Relaxed structures from a DFT study of Ni on Cu's site at the 1/2⟨110⟩ edge dislocation in Cu (Fm-3m)

They can include metastable forms and reference structures, such as a clean host or a free molecule. Learned potentials proposed many of the starting structures, and made any amorphous part.

The defect in the dipole's cell (Cu743Ni), relaxed in PBEsol with the first 502 atoms held:
744
Lattice="39.2928 0 0 0.0652 24.6673 2.1821 0 0 8.7284" pbc="T T T"
Cu 12.999 1.242 0.629
Cu 15.63 1.194 0.639
Cu 18.799 7.198 0.646
Cu 26.096 0.787 0.714
Cu 28.706 0.751 0.716
Cu 31.32 0.75 0.717
Cu 33.928 0.782 0.716
Cu 23.487 0.863 0.704
Cu 36.534 0.855 0.705
Cu 20.872 0.974 0.684
Cu 39.145 0.963 0.687
Cu 18.251 1.096 0.66
Cu 4.413 7.314 0.707
Cu 16.393 7.328 0.745
Cu 6.801 7.376 0.841
Cu 14.007 7.36 0.882
Cu 9.194 7.347 0.952
Cu 11.606 7.337 0.968
Cu 11.69 3.262 1.247
Cu 1.09 3.043 1.344
Cu 19.637 3.057 1.338
Cu 3.714 3.163 1.313
Cu 6.355 3.248 1.277
Cu 14.358 3.248 1.267
Cu 17.007 3.177 1.303
Cu 9.016 3.266 1.251
Cu 25.071 9.005 1.345
Cu 27.552 8.967 1.328
Cu 30.038 8.955 1.322
Cu 32.524 8.962 1.328
Cu 35.009 8.998 1.342
Cu 27.433 2.8 1.384
Cu 30.016 2.782 1.385
Cu 32.599 2.797 1.386
Cu 35.184 2.846 1.381
Cu 22.25 2.94 1.364
Cu 24.846 2.852 1.379
Cu 37.776 2.931 1.367
Cu 22.6 9.085 1.366
Cu 37.483 9.075 1.36
Cu 0.648 9.191 1.385
Cu 20.147 9.207 1.397
Cu 17.708 9.346 1.448
Cu 25.18 15.216 1.362
Cu 34.923 15.206 1.37
Cu 22.742 15.31 1.433
Cu 15.269 9.433 1.52
Cu 20.303 15.45 1.482
Cu 17.848 15.568 1.511
Cu 12.832 9.444 1.587
Cu 10.356 5.27 1.825
Cu 13.034 5.269 1.841
Cu 4.961 5.233 1.935
Cu 15.742 5.24 1.909
Cu 7.671 5.276 1.856
Cu 28.846 17.306 1.912
Cu 31.258 17.299 1.918
Cu 21.044 5.02 2.031
Cu 38.989 5.01 2.039
Cu 2.3 5.124 2.001
Cu 18.425 5.138 1.986
Cu 26.448 17.282 2.005
Cu 33.654 17.268 2.021
Cu 28.745 4.833 2.072
Cu 31.298 4.831 2.073
Cu 23.625 4.925 2.056
Cu 26.189 4.862 2.068
Cu 33.853 4.858 2.071
Cu 36.414 4.918 2.061
Cu 28.811 11.034 2.053
Cu 31.277 11.031 2.054
Cu 33.744 11.046 2.075
Cu 23.883 11.112 2.106
Cu 26.346 11.054 2.075
Cu 36.209 11.102 2.103
Cu 21.429 11.22 2.137
Cu 24.061 17.325 2.143
Cu 18.982 11.357 2.171
Cu 16.533 11.468 2.212
Cu 21.652 17.459 2.234
Cu 27.432 23.404 2.246
Cu 30.076 23.39 2.249
Cu 32.718 23.4 2.246
Cu 24.803 23.457 2.235
Cu 35.344 23.451 2.234
Cu 22.181 23.559 2.213
Cu 19.561 23.681 2.189
Cu 16.947 23.789 2.17
Cu 19.193 17.585 2.266
Cu 14.316 1.224 2.814
Cu 16.941 1.15 2.831
Cu 24.998 6.94 2.784
Cu 27.512 6.899 2.781
Cu 30.03 6.886 2.78
Cu 32.547 6.896 2.782
Cu 35.064 6.934 2.784
Cu 22.495 7.017 2.787
Cu 37.572 7.008 2.784
Cu 0.765 7.115 2.794
Cu 20.02 7.13 2.805
Cu 3.209 7.248 2.841
Cu 25.143 13.148 2.826
Cu 27.597 13.119 2.782
Cu 30.048 13.114 2.764
Cu 32.5 13.112 2.784
Cu 34.956 13.138 2.828
Cu 30.013 0.746 2.898
Cu 24.791 0.82 2.893
Cu 27.4 0.765 2.898
Cu 32.625 0.761 2.899
Cu 35.231 0.814 2.894
Cu 22.18 0.915 2.877
Cu 37.838 0.906 2.879
Cu 19.562 1.036 2.854
Cu 17.591 7.269 2.869
Cu 22.69 13.235 2.871
Cu 20.244 13.369 2.907
Cu 17.794 13.494 2.938
Cu 5.608 7.36 2.953
Cu 15.2 7.36 2.996
Cu 20.692 19.578 3.042
Cu 18.099 19.684 3.009
Cu 12.81 7.347 3.118
Cu 7.995 7.365 3.088
Cu 23.334 19.458 3.099
Cu 10.399 7.336 3.155
Cu 26.039 19.384 3.182
Cu 28.735 19.375 3.229
Cu 31.409 19.37 3.226
Cu 34.108 19.375 3.173
Cu 7.683 3.263 3.444
Cu 10.353 3.264 3.428
Cu 13.026 3.259 3.437
Cu 20.946 2.996 3.534
Cu 39.077 2.984 3.539
Cu 2.4 3.104 3.512
Cu 18.324 3.12 3.504
Cu 5.032 3.214 3.477
Cu 15.685 3.222 3.467
Cu 23.833 9.04 3.537
Cu 26.311 8.982 3.518
Cu 28.795 8.958 3.506
Cu 31.281 8.956 3.506
Cu 33.767 8.975 3.517
Cu 36.248 9.031 3.533
Cu 26.4 15.2 3.506
Cu 28.835 15.202 3.456
Cu 31.267 15.197 3.458
Cu 33.703 15.189 3.514
Cu 26.14 2.821 3.565
Cu 28.725 2.787 3.567
Cu 31.308 2.786 3.568
Cu 33.891 2.817 3.567
Cu 23.549 2.892 3.555
Cu 36.479 2.884 3.558
Cu 21.371 9.142 3.562
Cu 38.715 9.129 3.553
Cu 18.926 9.278 3.602
Cu 36.143 15.245 3.589
Cu 23.96 15.253 3.582
Cu 21.523 15.38 3.643
Cu 14.05 9.445 3.74
Cu 16.489 9.4 3.664
Cu 19.077 15.513 3.68
Cu 16.613 15.611 3.704
Cu 22.108 21.536 3.732
Cu 19.487 21.659 3.703
Cu 16.885 21.76 3.683
Cu 24.745 21.429 3.769
Cu 27.402 21.386 3.801
Cu 30.075 21.38 3.811
Cu 32.746 21.379 3.798
Cu 35.399 21.422 3.766
Cu 9.018 5.274 4.016
Cu 11.693 5.269 4.009
Cu 17.093 5.196 4.133
Cu 6.315 5.265 4.074
Cu 14.385 5.262 4.051
Cu 27.644 17.294 4.13
Cu 30.053 17.308 4.084
Cu 32.459 17.282 4.141
Cu 24.909 4.889 4.246
Cu 35.132 4.884 4.25
Cu 22.338 4.968 4.228
Cu 37.699 4.961 4.234
Cu 0.993 5.065 4.204
Cu 19.741 5.077 4.194
Cu 3.622 5.183 4.154
Cu 27.579 11.041 4.244
Cu 30.044 11.031 4.232
Cu 32.511 11.035 4.245
Cu 27.468 4.844 4.253
Cu 30.021 4.828 4.255
Cu 32.575 4.841 4.255
Cu 25.114 11.077 4.273
Cu 34.978 11.068 4.271
Cu 37.438 11.149 4.3
Cu 22.654 11.16 4.304
Cu 20.205 11.288 4.336
Cu 25.255 17.287 4.257
Cu 34.846 17.277 4.274
Cu 15.642 23.831 4.346
Cu 17.758 11.419 4.373
Cu 15.305 11.501 4.418
Cu 22.862 17.388 4.38
Cu 20.428 17.526 4.438
Cu 26.115 23.425 4.424
Cu 28.753 23.394 4.43
Cu 31.399 23.391 4.43
Cu 34.033 23.419 4.424
Cu 23.492 23.503 4.407
Cu 36.653 23.495 4.406
Cu 20.87 23.62 4.383
Cu 18.253 23.739 4.361
Cu 17.949 17.636 4.453
Cu 20.872 0.974 5.048
Cu 18.251 1.096 5.024
Cu 12.999 1.242 4.993
Cu 15.63 1.194 5.003
Cu 26.254 6.915 4.964
Cu 28.771 6.889 4.962
Cu 31.288 6.888 4.963
Cu 33.806 6.911 4.966
Cu 23.744 6.974 4.967
Cu 36.32 6.966 4.966
Cu 21.253 7.069 4.975
Cu 38.819 7.058 4.969
Cu 1.993 7.179 4.992
Cu 18.799 7.198 5.011
Cu 26.37 13.128 4.984
Cu 28.823 13.116 4.951
Cu 31.274 13.112 4.952
Cu 33.728 13.119 4.987
Cu 23.916 13.183 5.031
Cu 36.183 13.174 5.033
Cu 26.096 0.787 5.079
Cu 28.706 0.751 5.08
Cu 31.32 0.75 5.081
Cu 33.928 0.782 5.08
Cu 23.487 0.863 5.068
Cu 36.534 0.855 5.07
Cu 39.145 0.963 5.051
Cu 4.413 7.314 5.071
Cu 16.393 7.328 5.109
Cu 21.467 13.3 5.072
Cu 19.02 13.436 5.105
Cu 16.565 13.54 5.136
Cu 6.801 7.376 5.206
Cu 14.007 7.36 5.246
Cu 22.005 19.517 5.248
Cu 19.391 19.634 5.205
Cu 16.812 19.727 5.182
Cu 9.194 7.347 5.316
Cu 11.606 7.337 5.332
Cu 24.681 19.411 5.322
Cu 35.464 19.403 5.313
Cu 27.392 19.376 5.395
Cu 30.071 19.374 5.415
Cu 32.754 19.367 5.389
Cu 6.355 3.248 5.641
Cu 14.358 3.248 5.632
Cu 9.016 3.266 5.615
Cu 11.69 3.262 5.612
Cu 30.051 15.202 5.632
Cu 27.433 2.8 5.749
Cu 35.184 2.846 5.746
Cu 22.25 2.94 5.728
Cu 24.846 2.852 5.743
Cu 37.776 2.931 5.731
Cu 1.09 3.043 5.708
Cu 19.637 3.057 5.702
Cu 3.714 3.163 5.677
Cu 17.007 3.177 5.668
Cu 25.071 9.005 5.709
Cu 27.552 8.967 5.693
Cu 30.038 8.955 5.686
Cu 32.524 8.962 5.692
Cu 35.009 8.998 5.707
Cu 22.6 9.085 5.73
Cu 37.483 9.075 5.724
Cu 25.18 15.216 5.727
Cu 27.619 15.199 5.657
Cu 32.484 15.189 5.662
Cu 34.923 15.206 5.734
Cu 30.016 2.782 5.75
Cu 32.599 2.797 5.75
Cu 0.648 9.191 5.75
Cu 20.147 9.207 5.761
Cu 17.708 9.346 5.812
Cu 22.742 15.31 5.798
Cu 20.303 15.45 5.846
Cu 15.269 9.433 5.884
Cu 17.848 15.568 5.875
Cu 23.424 21.477 5.933
Cu 20.795 21.598 5.898
Cu 18.184 21.713 5.874
Cu 12.832 9.444 5.951
Cu 26.071 21.399 5.969
Cu 28.737 21.382 5.991
Cu 31.411 21.378 5.99
Cu 34.075 21.391 5.966
Cu 7.671 5.276 6.22
Cu 10.356 5.27 6.189
Cu 13.034 5.268 6.205
Cu 18.425 5.138 6.35
Cu 4.961 5.233 6.299
Cu 15.742 5.24 6.273
Cu 28.846 17.306 6.276
Cu 31.258 17.299 6.282
Cu 28.745 4.833 6.436
Cu 31.298 4.831 6.437
Cu 23.625 4.925 6.421
Cu 26.189 4.862 6.432
Cu 33.853 4.858 6.435
Cu 36.414 4.918 6.425
Cu 21.044 5.02 6.395
Cu 38.989 5.01 6.403
Cu 2.3 5.124 6.365
Cu 28.811 11.034 6.417
Cu 31.277 11.031 6.418
Cu 33.744 11.046 6.439
Cu 26.346 11.054 6.439
Cu 26.448 17.282 6.369
Cu 33.654 17.268 6.385
Cu 23.883 11.112 6.471
Cu 36.209 11.102 6.468
Cu 21.429 11.22 6.501
Cu 18.982 11.357 6.535
Cu 24.061 17.325 6.507
Cu 16.947 23.789 6.534
Cu 16.533 11.468 6.577
Cu 21.652 17.459 6.599
Cu 19.193 17.585 6.631
Cu 27.432 23.404 6.61
Cu 30.076 23.39 6.613
Cu 32.718 23.4 6.61
Cu 24.803 23.457 6.599
Cu 35.344 23.451 6.598
Cu 22.181 23.559 6.577
Cu 19.561 23.681 6.553
Cu 24.998 6.94 7.148
Cu 27.512 6.899 7.145
Cu 30.03 6.886 7.144
Cu 32.547 6.896 7.146
Cu 35.064 6.934 7.148
Cu 37.572 7.008 7.148
Cu 27.597 13.119 7.146
Cu 30.049 13.114 7.128
Cu 32.5 13.112 7.148
Cu 22.18 0.915 7.241
Cu 37.838 0.906 7.243
Cu 19.562 1.036 7.218
Cu 14.316 1.224 7.178
Cu 16.941 1.15 7.195
Cu 22.495 7.017 7.151
Cu 0.765 7.115 7.157
Cu 20.02 7.13 7.168
Cu 3.209 7.248 7.204
Cu 17.591 7.269 7.233
Cu 25.143 13.148 7.19
Cu 34.956 13.138 7.192
Cu 22.69 13.235 7.235
Cu 30.013 0.746 7.262
Cu 24.791 0.82 7.256
Cu 27.4 0.765 7.262
Cu 32.625 0.761 7.263
Cu 35.231 0.814 7.258
Cu 5.608 7.36 7.316
Cu 20.244 13.369 7.271
Cu 17.794 13.494 7.303
Cu 15.2 7.36 7.36
Cu 20.692 19.578 7.406
Cu 18.099 19.684 7.374
Cu 10.399 7.336 7.519
Cu 12.809 7.347 7.482
Cu 7.995 7.365 7.452
Cu 26.039 19.384 7.546
Cu 34.108 19.375 7.537
Cu 23.334 19.458 7.463
Cu 28.735 19.375 7.593
Cu 31.409 19.37 7.59
Cu 5.032 3.214 7.841
Cu 15.685 3.222 7.83
Cu 7.683 3.263 7.808
Cu 10.353 3.264 7.792
Cu 13.026 3.259 7.801
Cu 28.835 15.202 7.82
Cu 31.267 15.197 7.823
Cu 26.14 2.821 7.929
Cu 28.725 2.787 7.931
Cu 31.308 2.786 7.932
Cu 33.891 2.817 7.931
Cu 23.549 2.892 7.919
Cu 36.479 2.884 7.921
Cu 20.946 2.996 7.898
Cu 39.077 2.984 7.902
Cu 2.4 3.104 7.875
Cu 18.324 3.12 7.868
Cu 23.833 9.04 7.901
Cu 26.311 8.982 7.882
Cu 28.795 8.958 7.869
Cu 31.281 8.956 7.869
Cu 33.767 8.975 7.881
Cu 36.248 9.031 7.896
Cu 21.371 9.142 7.926
Cu 38.715 9.129 7.917
Cu 26.4 15.2 7.871
Cu 33.703 15.189 7.878
Cu 23.96 15.253 7.947
Cu 18.926 9.278 7.965
Cu 16.489 9.4 8.028
Cu 36.143 15.245 7.954
Cu 21.523 15.379 8.007
Cu 19.077 15.513 8.045
Cu 16.885 21.76 8.048
Cu 14.05 9.445 8.104
Cu 16.613 15.611 8.069
Cu 24.745 21.429 8.134
Cu 35.399 21.422 8.13
Cu 22.108 21.536 8.097
Cu 19.487 21.659 8.067
Cu 27.402 21.386 8.165
Cu 30.075 21.38 8.176
Cu 32.746 21.379 8.162
Cu 6.315 5.265 8.438
Cu 9.018 5.274 8.38
Cu 11.693 5.269 8.373
Cu 14.385 5.262 8.414
Cu 30.053 17.308 8.448
Cu 3.622 5.183 8.518
Cu 17.093 5.196 8.497
Cu 27.644 17.294 8.494
Cu 32.459 17.282 8.506
Cu 27.468 4.844 8.616
Cu 30.021 4.828 8.618
Cu 32.575 4.841 8.619
Cu 24.909 4.889 8.609
Cu 35.132 4.884 8.613
Cu 22.338 4.968 8.592
Cu 37.699 4.961 8.597
Cu 0.993 5.065 8.568
Cu 19.741 5.077 8.558
Cu 27.579 11.041 8.608
Cu 30.044 11.031 8.596
Cu 32.511 11.035 8.608
Cu 25.114 11.077 8.637
Cu 34.978 11.068 8.635
Cu 25.255 17.287 8.622
Cu 34.846 17.277 8.638
Cu 37.438 11.149 8.663
Cu 22.654 11.16 8.668
Cu 20.205 11.288 8.699
Cu 17.758 11.419 8.737
Cu 22.862 17.388 8.744
Cu 20.87 23.62 8.748
Cu 18.253 23.739 8.725
Cu 15.642 23.831 8.711
Cu 15.305 11.501 8.782
Cu 20.428 17.526 8.803
Cu 17.949 17.636 8.818
Cu 26.115 23.425 8.789
Cu 28.753 23.394 8.795
Cu 31.399 23.391 8.795
Cu 34.033 23.419 8.789
Cu 23.492 23.503 8.771
Cu 36.653 23.495 8.771
Cu 26.254 6.915 9.328
Cu 28.771 6.889 9.326
Cu 31.288 6.888 9.327
Cu 33.806 6.911 9.329
Cu 23.744 6.974 9.331
Cu 36.32 6.966 9.33
Cu 21.253 7.069 9.338
Cu 38.819 7.058 9.332
Cu 26.37 13.128 9.349
Cu 28.823 13.116 9.315
Cu 31.274 13.112 9.317
Cu 1.993 7.179 9.356
Cu 33.728 13.119 9.352
Cu 23.916 13.183 9.396
Cu 36.183 13.174 9.398
Cu 21.467 13.3 9.436
Cu 19.02 13.436 9.47
Cu 16.565 13.54 9.501
Cu 16.812 19.727 9.546
Cu 22.005 19.517 9.613
Cu 19.391 19.634 9.57
Cu 24.681 19.411 9.687
Cu 35.464 19.403 9.677
Cu 27.392 19.376 9.76
Cu 30.071 19.374 9.78
Cu 32.754 19.367 9.753
Cu 27.619 15.199 10.022
Cu 30.051 15.202 9.997
Cu 32.484 15.189 10.027
Cu 18.184 21.713 10.239
Cu 26.071 21.399 10.334
Cu 34.075 21.391 10.331
Cu 23.424 21.477 10.297
Cu 20.795 21.598 10.263
Cu 28.737 21.382 10.356
Cu 31.411 21.378 10.355
Cu 5.089 1.185 0.644
Cu 7.713 1.241 0.631
Cu 10.354 1.254 0.627
Cu 2.47 1.082 0.665
Cu 3.089 9.328 1.43
Cu 37.361 15.303 1.44
Cu 5.527 9.432 1.497
Cu 0.509 15.44 1.488
Cu 2.965 15.56 1.514
Cu 5.438 15.642 1.528
Cu 15.375 15.644 1.532
Cu 7.92 15.682 1.543
Cu 12.892 15.68 1.549
Cu 10.399 9.442 1.607
Cu 7.966 9.455 1.571
Cu 10.406 15.69 1.553
Cu 38.664 11.208 2.132
Cu 1.818 11.342 2.164
Cu 4.266 11.462 2.202
Cu 6.72 11.524 2.247
Cu 36.041 17.319 2.158
Cu 38.457 17.452 2.243
Cu 37.963 23.55 2.213
Cu 1.289 23.669 2.191
Cu 3.901 23.778 2.173
Cu 6.506 23.855 2.162
Cu 9.113 23.891 2.16
Cu 11.726 23.894 2.159
Cu 14.338 23.862 2.161
Cu 9.174 11.534 2.285
Cu 11.625 11.528 2.29
Cu 14.078 11.519 2.26
Cu 1.629 17.576 2.27
Cu 4.128 17.67 2.273
Cu 6.636 17.729 2.274
Cu 14.187 17.732 2.275
Cu 16.699 17.678 2.273
Cu 9.149 17.755 2.276
Cu 11.669 17.756 2.278
Cu 3.78 1.138 2.836
Cu 6.399 1.219 2.818
Cu 9.031 1.251 2.81
Cu 11.678 1.251 2.809
Cu 1.16 1.023 2.858
Cu 37.408 13.226 2.872
Cu 0.561 13.358 2.908
Cu 3.011 13.485 2.937
Cu 5.47 13.572 2.964
Cu 7.936 13.609 2.991
Cu 10.402 13.614 3.007
Cu 12.868 13.605 2.998
Cu 15.334 13.572 2.97
Cu 0.15 19.568 3.039
Cu 2.739 19.674 3.009
Cu 5.307 19.752 2.995
Cu 7.863 19.799 2.988
Cu 10.416 19.815 2.985
Cu 12.97 19.803 2.986
Cu 15.529 19.76 2.993
Cu 36.807 19.451 3.092
Cu 1.87 9.26 3.587
Cu 4.307 9.39 3.643
Cu 38.58 15.372 3.649
Cu 6.747 9.453 3.718
Cu 1.736 15.504 3.685
Cu 4.201 15.607 3.705
Cu 6.678 15.666 3.719
Cu 9.162 15.689 3.733
Cu 11.648 15.688 3.735
Cu 14.134 15.666 3.723
Cu 38.033 21.528 3.731
Cu 1.357 21.648 3.704
Cu 3.957 21.75 3.685
Cu 6.545 21.818 3.678
Cu 14.295 21.827 3.674
Cu 9.128 21.856 3.673
Cu 11.711 21.858 3.672
Cu 9.183 9.449 3.777
Cu 11.615 9.441 3.786
Cu 0.596 11.274 4.33
Cu 5.204 23.822 4.348
Cu 7.809 23.878 4.342
Cu 10.42 23.897 4.342
Cu 13.033 23.882 4.342
Cu 3.042 11.407 4.365
Cu 5.492 11.501 4.406
Cu 37.244 17.383 4.391
Cu 0.391 17.517 4.444
Cu 39.272 23.609 4.384
Cu 2.595 23.727 4.364
Cu 7.948 11.533 4.451
Cu 10.399 11.531 4.475
Cu 12.851 11.526 4.461
Cu 2.876 17.628 4.456
Cu 5.385 17.704 4.465
Cu 7.889 17.746 4.467
Cu 12.928 17.747 4.459
Cu 15.444 17.71 4.456
Cu 10.409 17.759 4.46
Cu 2.47 1.082 5.029
Cu 5.089 1.184 5.008
Cu 7.713 1.24 4.995
Cu 10.354 1.253 4.991
Cu 38.632 13.29 5.072
Cu 1.785 13.424 5.105
Cu 4.241 13.538 5.134
Cu 6.703 13.598 5.161
Cu 9.168 13.616 5.185
Cu 11.635 13.611 5.187
Cu 14.101 13.593 5.167
Cu 38.134 19.508 5.244
Cu 1.449 19.623 5.204
Cu 4.024 19.718 5.181
Cu 6.586 19.771 5.178
Cu 9.141 19.811 5.167
Cu 11.692 19.812 5.168
Cu 14.247 19.786 5.171
Cu 3.089 9.328 5.794
Cu 37.362 15.303 5.804
Cu 5.526 9.433 5.862
Cu 7.966 9.456 5.935
Cu 0.51 15.441 5.851
Cu 2.967 15.561 5.879
Cu 15.375 15.644 5.897
Cu 5.443 15.651 5.898
Cu 7.915 15.69 5.912
Cu 10.404 15.691 5.918
Cu 12.891 15.68 5.912
Cu 36.718 21.47 5.93
Cu 39.344 21.589 5.898
Cu 2.659 21.702 5.876
Cu 5.253 21.788 5.861
Cu 7.836 21.84 5.855
Cu 13.003 21.847 5.855
Cu 15.589 21.799 5.86
Cu 10.419 21.861 5.855
Cu 10.399 9.442 5.971
Cu 38.664 11.208 6.496
Cu 1.818 11.342 6.528
Cu 36.042 17.319 6.522
Cu 3.901 23.778 6.537
Cu 6.506 23.854 6.526
Cu 9.113 23.891 6.524
Cu 11.727 23.894 6.524
Cu 14.338 23.862 6.525
Cu 4.266 11.462 6.566
Cu 6.72 11.524 6.611
Cu 9.174 11.534 6.649
Cu 14.078 11.518 6.624
Cu 38.458 17.452 6.607
Cu 1.631 17.576 6.635
Cu 4.136 17.67 6.637
Ni 6.636 17.728 6.638
Cu 14.186 17.732 6.64
Cu 16.698 17.677 6.637
Cu 9.141 17.755 6.641
Cu 11.666 17.756 6.642
Cu 37.963 23.55 6.577
Cu 1.288 23.669 6.556
Cu 11.625 11.529 6.654
Cu 1.161 1.022 7.222
Cu 3.78 1.137 7.2
Cu 6.399 1.219 7.182
Cu 9.031 1.25 7.174
Cu 11.677 1.25 7.174
Cu 37.408 13.226 7.236
Cu 0.561 13.357 7.272
Cu 3.01 13.485 7.301
Cu 5.47 13.574 7.328
Cu 15.334 13.572 7.334
Cu 7.857 19.79 7.347
Cu 10.414 19.814 7.348
Cu 7.936 13.611 7.355
Cu 10.403 13.614 7.371
Cu 12.869 13.605 7.362
Cu 0.15 19.568 7.404
Cu 2.741 19.673 7.372
Cu 5.314 19.744 7.353
Cu 12.969 19.803 7.351
Cu 15.529 19.76 7.357
Cu 36.807 19.451 7.456
Cu 1.87 9.259 7.951
Cu 4.307 9.389 8.007
Cu 38.581 15.372 8.013
Cu 1.735 15.504 8.049
Cu 3.96 21.747 8.048
Cu 6.545 21.818 8.039
Cu 14.295 21.827 8.038
Cu 9.125 21.852 8.036
Cu 11.71 21.857 8.037
Cu 9.183 9.449 8.142
Cu 6.747 9.453 8.082
Cu 4.199 15.606 8.069
Cu 6.678 15.675 8.078
Cu 9.163 15.688 8.097
Cu 11.649 15.687 8.099
Cu 14.134 15.666 8.087
Cu 38.033 21.528 8.095
Cu 1.358 21.648 8.068
Cu 11.615 9.441 8.15
Cu 0.595 11.274 8.694
Cu 3.041 11.406 8.728
Cu 39.273 23.609 8.748
Cu 2.596 23.726 8.727
Cu 5.204 23.821 8.712
Cu 7.809 23.878 8.706
Cu 10.419 23.896 8.706
Cu 13.033 23.882 8.706
Cu 5.492 11.501 8.77
Cu 7.948 11.533 8.815
Cu 10.4 11.53 8.838
Cu 12.851 11.526 8.825
Cu 37.244 17.383 8.755
Cu 0.391 17.517 8.808
Cu 2.876 17.626 8.819
Cu 5.385 17.704 8.81
Cu 7.888 17.746 8.811
Cu 12.928 17.747 8.823
Cu 15.444 17.709 8.82
Cu 10.409 17.757 8.823
Cu 38.631 13.289 9.437
Cu 1.785 13.424 9.469
Cu 4.239 13.534 9.496
Cu 6.703 13.598 9.522
Cu 9.17 13.613 9.547
Cu 14.101 13.593 9.531
Cu 4.027 19.717 9.545
Cu 6.586 19.78 9.536
Cu 9.138 19.81 9.531
Cu 11.691 19.812 9.532
Cu 14.248 19.786 9.535
Cu 11.636 13.611 9.552
Cu 38.132 19.508 9.608
Cu 1.45 19.623 9.568
Cu 2.66 21.702 10.239
Cu 5.252 21.79 10.226
Cu 7.836 21.842 10.22
Cu 13.002 21.847 10.219
Cu 15.589 21.799 10.224
Cu 10.419 21.861 10.218
Cu 36.718 21.47 10.294
Cu 39.344 21.588 10.262
